Relaxed structures from a DFT study of Ti(CH3CH(CH3)O)4(NH3) adsorbed on N/Ti-terminated TiN(100)

They can include metastable forms and reference structures, such as a clean host or a free molecule. Learned potentials proposed many of the starting structures, and made any amorphous part.

A slab (C12H31N61O4Ti61), relaxed in rev-vdW-DF2 with the first 60 atoms held:
169
Lattice="12.3329 0 0 -5.8037 10.882 0 0 0 25" pbc="T T F"
N 0.01 0 6
Ti 7.627 0.363 6
N 2.912 0.726 6
Ti 10.529 1.088 6
N 5.814 1.451 6
Ti 1.098 1.814 6
N 8.716 2.176 6
Ti 4 2.539 6
N -0.715 2.902 6
Ti 6.902 3.265 6
N 2.186 3.627 6
Ti 9.804 3.99 6
N 5.088 4.353 6
Ti 0.373 4.715 6
N 7.99 5.078 6
Ti 3.275 5.441 6
N -1.441 5.804 6
Ti 6.177 6.167 6
N 1.461 6.529 6
Ti -3.255 6.892 6
N 4.363 7.255 6
Ti -0.353 7.617 6
N 7.265 7.98 6
Ti 2.549 8.343 6
N -2.166 8.706 6
Ti 5.451 9.068 6
N 0.736 9.431 6
Ti -3.98 9.794 6
N 3.637 10.156 6
Ti -1.078 10.519 6
Ti 0.01 0 8.115
N 7.627 0.363 8.115
Ti 2.912 0.726 8.115
N 10.529 1.088 8.115
Ti 5.814 1.451 8.115
N 1.098 1.814 8.115
Ti 8.716 2.176 8.115
N 4 2.539 8.115
Ti -0.715 2.902 8.115
N 6.902 3.265 8.115
Ti 2.186 3.627 8.115
N 9.804 3.99 8.115
Ti 5.088 4.353 8.115
N 0.373 4.715 8.115
Ti 7.99 5.078 8.115
N 3.275 5.441 8.115
Ti -1.441 5.804 8.115
N 6.177 6.167 8.115
Ti 1.461 6.529 8.115
N -3.255 6.892 8.115
Ti 4.363 7.255 8.115
N -0.353 7.617 8.115
Ti 7.265 7.98 8.115
N 2.549 8.343 8.115
Ti -2.166 8.706 8.115
N 5.451 9.068 8.115
Ti 0.736 9.431 8.115
N -3.98 9.794 8.115
Ti 3.637 10.156 8.115
N -1.078 10.519 8.115
Ti 7.596 0.358 10.228
Ti 10.523 1.095 10.221
Ti 1.116 1.801 10.232
N 8.71 2.17 10.232
Ti 4.01 2.506 10.224
N -0.713 2.903 10.239
Ti 6.891 3.236 10.229
N 2.191 3.625 10.24
Ti 9.795 3.986 10.219
N 5.086 4.346 10.242
Ti 0.373 4.724 10.225
N 7.989 5.079 10.241
Ti 3.273 5.442 10.22
N -1.441 5.809 10.234
Ti 6.178 6.164 10.213
N 1.456 6.533 10.235
Ti -3.239 6.92 10.226
N 4.361 7.257 10.24
Ti -0.358 7.648 10.224
N 7.27 7.986 10.241
Ti 2.528 8.347 10.233
Ti 5.458 9.069 10.218
Ti -3.947 9.803 10.225
N 3.633 10.157 10.243
N -5.79 10.881 10.238
N 2.918 0.722 10.271
N 5.809 1.441 10.271
N -2.16 8.715 10.27
N 0.731 9.434 10.275
Ti -1.079 10.518 10.425
Ti 8.73 2.179 12.235
Ti -0.719 2.907 12.222
Ti 2.186 3.643 12.227
Ti 5.081 4.369 12.226
Ti 7.986 5.082 12.218
Ti -1.443 5.788 12.218
Ti 1.464 6.516 12.236
Ti 4.369 7.255 12.227
Ti 7.249 7.977 12.226
Ti 3.655 10.158 12.223
Ti 6.526 10.879 12.23
N 7.656 0.359 12.339
N -0.35 7.589 12.335
Ti 2.867 0.754 12.421
N 10.531 1.09 12.395
Ti 5.84 1.493 12.423
N 1.078 1.831 12.357
N 3.994 2.57 12.352
N 6.909 3.289 12.362
N 9.802 3.993 12.39
N 0.369 4.713 12.396
N 3.278 5.445 12.395
N 6.176 6.168 12.394
N -3.269 6.872 12.364
N 2.577 8.337 12.369
Ti -2.181 8.668 12.42
N 5.452 9.066 12.395
Ti 0.783 9.398 12.43
N -4.01 9.784 12.351
N -1.079 10.517 12.457
Ti -1.098 10.509 14.445
O 2.966 0.683 14.505
O 5.833 1.343 14.5
H 8.327 2.86 14.467
H 2.28 7.08 14.544
O -2.142 8.746 14.545
O 0.616 9.409 14.521
H 0.097 0.988 14.567
H -1.998 6.041 14.601
H 8.449 1.071 14.748
H 1.416 3.013 14.691
H 0.504 6.743 14.657
H -3.878 7.684 14.772
H 6.149 4.009 14.904
H -5.041 10.283 15.08
C 8.111 2.03 15.166
C 1.381 7.156 15.179
C 0.675 0.465 15.348
C -2.937 7.876 15.334
H 3.167 9.295 15.348
C 2.06 1.104 15.51
C 6.615 1.978 15.499
C 1.965 2.631 15.568
H 2.967 3.084 15.58
C -2.247 6.53 15.555
C 1.127 8.612 15.578
C 6.07 3.374 15.802
H 8.698 2.237 16.076
H 5.014 3.331 16.104
H -2.911 5.841 16.103
H 1.562 6.538 16.074
H -1.32 6.662 16.133
C 2.399 9.249 16.139
H 0.096 0.544 16.282
H 6.543 1.379 16.429
H 0.358 8.579 16.381
H 2.457 0.765 16.49
H 1.415 2.955 16.466
H 2.213 10.276 16.488
H 6.647 3.853 16.61
H -3.709 9.476 16.612
C -3.336 8.448 16.697
N -1.042 10.713 16.756
H 4.584 0.809 16.999
H 2.803 8.659 16.976
H -4.142 7.835 17.128
H -0.13 10.463 17.148
H -1.746 10.143 17.229
H -2.493 8.406 17.408

A slab (C12H31N61O4Ti61), relaxed in rev-vdW-DF2 with the first 60 atoms held:
169
Lattice="12.3329 0 0 -5.8037 10.882 0 0 0 25" pbc="T T F"
N 0.01 0 6
Ti 7.627 0.363 6
N 2.912 0.726 6
Ti 10.529 1.088 6
N 5.814 1.451 6
Ti 1.098 1.814 6
N 8.716 2.176 6
Ti 4 2.539 6
N -0.715 2.902 6
Ti 6.902 3.265 6
N 2.186 3.627 6
Ti 9.804 3.99 6
N 5.088 4.353 6
Ti 0.373 4.715 6
N 7.99 5.078 6
Ti 3.275 5.441 6
N -1.441 5.804 6
Ti 6.177 6.167 6
N 1.461 6.529 6
Ti -3.255 6.892 6
N 4.363 7.255 6
Ti -0.353 7.617 6
N 7.265 7.98 6
Ti 2.549 8.343 6
N -2.166 8.706 6
Ti 5.451 9.068 6
N 0.736 9.431 6
Ti -3.98 9.794 6
N 3.637 10.156 6
Ti -1.078 10.519 6
Ti 0.01 0 8.115
N 7.627 0.363 8.115
Ti 2.912 0.726 8.115
N 10.529 1.088 8.115
Ti 5.814 1.451 8.115
N 1.098 1.814 8.115
Ti 8.716 2.176 8.115
N 4 2.539 8.115
Ti -0.715 2.902 8.115
N 6.902 3.265 8.115
Ti 2.186 3.627 8.115
N 9.804 3.99 8.115
Ti 5.088 4.353 8.115
N 0.373 4.715 8.115
Ti 7.99 5.078 8.115
N 3.275 5.441 8.115
Ti -1.441 5.804 8.115
N 6.177 6.167 8.115
Ti 1.461 6.529 8.115
N -3.255 6.892 8.115
Ti 4.363 7.255 8.115
N -0.353 7.617 8.115
Ti 7.265 7.98 8.115
N 2.549 8.343 8.115
Ti -2.166 8.706 8.115
N 5.451 9.068 8.115
Ti 0.736 9.431 8.115
N -3.98 9.794 8.115
Ti 3.637 10.156 8.115
N -1.078 10.519 8.115
Ti 7.607 0.342 10.229
N 2.915 0.722 10.241
Ti 10.527 1.091 10.212
N 5.811 1.442 10.233
Ti 1.094 1.817 10.215
N 8.717 2.177 10.244
Ti 4.011 2.534 10.22
N -0.713 2.909 10.238
Ti 6.901 3.254 10.218
N 2.185 3.63 10.241
Ti 9.822 4.016 10.226
N 5.088 4.356 10.24
Ti 0.364 4.749 10.222
N 7.993 5.081 10.242
Ti 3.259 5.457 10.233
Ti 6.178 6.172 10.227
Ti -3.225 6.902 10.222
N 4.358 7.258 10.234
N 7.27 7.977 10.235
Ti 2.517 8.335 10.226
Ti 5.45 9.064 10.224
Ti -3.965 9.777 10.233
N 3.632 10.153 10.242
Ti -1.067 10.49 10.229
N -5.792 10.88 10.239
N -1.436 5.813 10.268
N 1.456 6.534 10.271
N -2.161 8.703 10.273
N 0.73 9.422 10.275
Ti -0.354 7.615 10.424
Ti 0.006 0.006 12.224
Ti 2.905 0.741 12.221
Ti 5.811 1.464 12.237
Ti 8.721 2.176 12.222
Ti -0.708 2.886 12.223
Ti 2.191 3.612 12.224
Ti 5.092 4.349 12.225
Ti 7.973 5.071 12.223
Ti 4.375 7.262 12.233
Ti 7.252 7.978 12.234
Ti 3.654 10.165 12.224
N 0.385 4.686 12.348
N -3.283 6.88 12.337
N 2.574 8.357 12.342
N -1.094 10.542 12.337
N 7.647 0.38 12.369
N 10.532 1.091 12.393
N 1.097 1.813 12.395
N 4 2.54 12.396
N 6.905 3.265 12.392
N 9.794 3.969 12.368
N 3.296 5.426 12.359
Ti -1.458 5.77 12.418
N 6.176 6.161 12.396
Ti 1.507 6.5 12.424
Ti -2.215 8.731 12.427
N 5.452 9.076 12.394
Ti 0.76 9.475 12.43
N -3.999 9.814 12.364
N -0.354 7.617 12.455
Ti -0.366 7.576 14.443
H 6.735 1.339 14.523
O -1.429 5.846 14.522
O 1.43 6.585 14.511
H 4.37 6.639 14.504
O -2.129 8.622 14.518
H 7.305 8.905 14.509
O 0.616 9.373 14.518
H 5.017 0.77 14.64
H 9.708 4.208 14.693
H 7.98 7.243 14.73
H 3.211 4.509 14.752
H 3.478 8.186 14.809
H -0.182 3.574 14.908
H -3.562 10.877 14.96
C 5.985 0.838 15.16
C 3.717 7.192 15.208
C 7.863 8.237 15.188
C -1.934 4.79 15.333
H 2.787 10.718 15.343
C 2.439 6.392 15.494
C -3.099 8.838 15.529
C 0.67 10.327 15.567
C 2.769 4.91 15.678
C -0.816 3.847 15.767
H 1.875 4.323 15.921
C -3.226 10.326 15.855
H 5.846 1.47 16.052
H 4.311 7.314 16.129
H 7.25 8.128 16.098
C 2.088 10.401 16.135
H -1.231 2.927 16.209
H 8.803 5.979 16.22
H -2.266 10.745 16.187
H -2.759 8.318 16.45
H -0.017 9.99 16.372
H -0.164 4.322 16.519
H 3.505 4.781 16.489
C -2.747 5.276 16.532
H 2.049 6.768 16.462
H 2.425 9.422 16.51
H -3.973 10.488 16.649
N -0.253 7.528 16.754
H 7.95 0.249 16.958
H 9.096 4.414 17.011
H -0.1 6.562 17.056
H 0.526 8.088 17.11
H -1.105 7.859 17.215
H -2.123 5.76 17.3

A slab (C12H31N61O4Ti61), relaxed in rev-vdW-DF2 with the first 60 atoms held:
169
Lattice="12.3329 0 0 -5.8037 10.882 0 0 0 25" pbc="T T F"
N 0.01 0 6
Ti 7.627 0.363 6
N 2.912 0.726 6
Ti 10.529 1.088 6
N 5.814 1.451 6
Ti 1.098 1.814 6
N 8.716 2.176 6
Ti 4 2.539 6
N -0.715 2.902 6
Ti 6.902 3.265 6
N 2.186 3.627 6
Ti 9.804 3.99 6
N 5.088 4.353 6
Ti 0.373 4.715 6
N 7.99 5.078 6
Ti 3.275 5.441 6
N -1.441 5.804 6
Ti 6.177 6.167 6
N 1.461 6.529 6
Ti -3.255 6.892 6
N 4.363 7.255 6
Ti -0.353 7.617 6
N 7.265 7.98 6
Ti 2.549 8.343 6
N -2.166 8.706 6
Ti 5.451 9.068 6
N 0.736 9.431 6
Ti -3.98 9.794 6
N 3.637 10.156 6
Ti -1.078 10.519 6
Ti 0.01 0 8.115
N 7.627 0.363 8.115
Ti 2.912 0.726 8.115
N 10.529 1.088 8.115
Ti 5.814 1.451 8.115
N 1.098 1.814 8.115
Ti 8.716 2.176 8.115
N 4 2.539 8.115
Ti -0.715 2.902 8.115
N 6.902 3.265 8.115
Ti 2.186 3.627 8.115
N 9.804 3.99 8.115
Ti 5.088 4.353 8.115
N 0.373 4.715 8.115
Ti 7.99 5.078 8.115
N 3.275 5.441 8.115
Ti -1.441 5.804 8.115
N 6.177 6.167 8.115
Ti 1.461 6.529 8.115
N -3.255 6.892 8.115
Ti 4.363 7.255 8.115
N -0.353 7.617 8.115
Ti 7.265 7.98 8.115
N 2.549 8.343 8.115
Ti -2.166 8.706 8.115
N 5.451 9.068 8.115
Ti 0.736 9.431 8.115
N -3.98 9.794 8.115
Ti 3.637 10.156 8.115
N -1.078 10.519 8.115
Ti 7.634 0.331 10.222
N 2.915 0.725 10.241
Ti 10.515 1.061 10.226
N 5.819 1.448 10.235
Ti 1.095 1.815 10.213
N 8.714 2.172 10.242
Ti 4.001 2.544 10.223
N -0.716 2.901 10.244
Ti 6.899 3.263 10.226
N 2.187 3.634 10.24
Ti 9.811 3.995 10.219
N 5.083 4.356 10.233
Ti 0.382 4.743 10.23
N 7.988 5.078 10.24
Ti 3.267 5.472 10.226
N -1.434 5.811 10.234
Ti 6.156 6.172 10.232
Ti -3.246 6.885 10.219
Ti -0.321 7.623 10.228
N 7.261 7.981 10.242
N -2.162 8.705 10.242
Ti 5.418 9.06 10.22
Ti -3.984 9.797 10.214
Ti -1.057 10.512 10.232
N -5.799 10.876 10.239
N 1.466 6.539 10.274
N 4.357 7.257 10.272
N 0.741 9.427 10.268
N 3.632 10.148 10.268
Ti 2.551 8.344 10.423
Ti 0.027 0.001 12.224
Ti 2.907 0.727 12.227
Ti 5.803 1.462 12.229
Ti 8.71 2.193 12.225
Ti -0.715 2.899 12.222
Ti 2.187 3.608 12.223
Ti 5.089 4.34 12.234
Ti 7.996 5.078 12.225
Ti -1.454 5.803 12.235
Ti 7.28 7.985 12.225
Ti -2.182 8.706 12.223
N 7.624 0.394 12.342
N 3.274 5.412 12.338
N -0.381 7.618 12.343
N 5.484 9.072 12.348
N 10.542 1.106 12.366
N 1.097 1.811 12.394
N 3.995 2.535 12.393
N 6.905 3.268 12.395
N 9.803 3.988 12.394
N 0.363 4.691 12.369
N 6.2 6.158 12.36
Ti 1.436 6.486 12.431
N -3.255 6.893 12.395
Ti 4.409 7.23 12.424
Ti 0.711 9.457 12.415
N -3.979 9.796 12.394
Ti 3.66 10.183 12.419
N -1.097 10.53 12.362
N 2.549 8.341 12.459
H 6.298 0.981 14.53
H 5.713 4.684 14.484
H -1.063 5.244 14.536
O 1.48 6.628 14.524
O 4.28 7.255 14.5
Ti 2.55 8.373 14.456
O 0.798 9.423 14.533
O 3.608 10.113 14.506
H 10.281 1.065 14.66
H 3.918 4.668 14.733
H 6.952 6.765 14.812
H -1.106 7.025 14.847
H -1.213 9.666 14.769
H 1.078 3.983 14.925
H 4.585 1.076 15.076
H 6.164 10.149 15.114
C 4.885 4.954 15.168
C -0.8 6.049 15.249
C 10.029 0.218 15.327
C 5.572 0.634 15.286
C -0.277 9.973 15.282
C 0.703 6.024 15.546
C 4.918 6.455 15.486
C 6.356 6.917 15.727
C 1.182 4.601 15.832
H 8.153 1.106 15.941
C 5.54 10.591 15.908
H 6.398 7.979 15.999
H 5.047 4.361 16.083
H 2.235 4.59 16.147
H -1.379 5.847 16.165
H 5.923 1.032 16.252
H 11.904 0.535 16.376
C 9.091 0.768 16.397
H 4.361 6.576 16.438
H 6.819 6.327 16.534
H 0.843 6.617 16.475
H 0.575 4.141 16.628
N 2.72 8.332 16.748
C -0.37 9.453 16.716
H 5.38 9.817 16.678
H -0.333 8.357 16.757
H 9.564 1.63 16.895
H 3.66 8.647 17.003
H 2.587 7.4 17.149
H 8.855 0.028 17.178
H 2.049 8.958 17.197
H -1.329 9.776 17.153
H 0.422 9.88 17.354
